Relaxed crystal structures

Gd6Ni2Sn (Immm), relaxed in r2SCAN:
{"group": "Immm", "cell": {"a": 9.244, "b": 9.613, "c": 10.646}, "sites": [["Gd", "8l", 0, 0.2993, 0.2308], ["Gd", "8m", 0.1896, 0, 0.1701], ["Gd", "8n", 0.3002, 0.3149, 0], ["Ni", "4g", 0, 0.1465, 0], ["Ni", "4i", 0, 0, 0.3821], ["Sn", "2b", 0, 0.5, 0.5], ["Sn", "2d", 0.5, 0, 0.5]]}

Gd2NiPd3Sn2 (Pn-3m), relaxed in r2SCAN:
{"group": "Pn-3m", "origin": 2, "cell": {"a": 6.728}, "sites": [["Gd", "4b", 0, 0, 0], ["Sn", "4c", 0.5, 0.5, 0.5], ["Ni", "2a", 0.25, 0.25, 0.25], ["Pd", "6d", 0.25, 0.75, 0.75]]}

Gd4Pd9Sn3 (Pm-3m), relaxed in r2SCAN:
{"group": "Pm-3m", "cell": {"a": 6.752}, "sites": [["Gd", "1b", 0.5, 0.5, 0.5], ["Gd", "3d", 0.5, 0, 0], ["Sn", "3c", 0, 0.5, 0.5], ["Pd", "1a", 0, 0, 0], ["Pd", "8g", 0.2523, 0.2523, 0.2523]]}

GdNi5 (F-43m), relaxed in r2SCAN:
{"group": "F-43m", "cell": {"a": 6.817}, "sites": [["Gd", "4a", 0, 0, 0], ["Ni", "4c", 0.25, 0.25, 0.25], ["Ni", "16e", 0.623, 0.623, 0.623]]}

GdAuSn (F-43m), relaxed in r2SCAN:
{"group": "F-43m", "cell": {"a": 6.746}, "sites": [["Gd", "4a", 0, 0, 0], ["Sn", "4b", 0.5, 0.5, 0.5], ["Au", "4c", 0.25, 0.25, 0.25]]}

Gd4Au5Sn3 (P-43m), relaxed in r2SCAN:
{"group": "P-43m", "cell": {"a": 6.738}, "sites": [["Gd", "1b", 0.5, 0.5, 0.5], ["Gd", "3d", 0.5, 0, 0], ["Sn", "3c", 0, 0.5, 0.5], ["Au", "1a", 0, 0, 0], ["Au", "4e", 0.255, 0.255, 0.255]]}

Li3Gd2NiSn2 (Pn-3m), relaxed in r2SCAN:
{"group": "Pn-3m", "origin": 2, "cell": {"a": 6.685}, "sites": [["Gd", "4b", 0, 0, 0], ["Sn", "4c", 0.5, 0.5, 0.5], ["Ni", "2a", 0.25, 0.25, 0.25], ["Li", "6d", 0.25, 0.75, 0.75]]}

GdMgNiSn (F-43m), relaxed in PBE:
{"group": "F-43m", "cell": {"a": 6.818}, "sites": [["Gd", "4a", 0, 0, 0], ["Sn", "4b", 0.5, 0.5, 0.5], ["Ni", "4c", 0.25, 0.25, 0.25], ["Mg", "4d", 0.75, 0.75, 0.75]]}
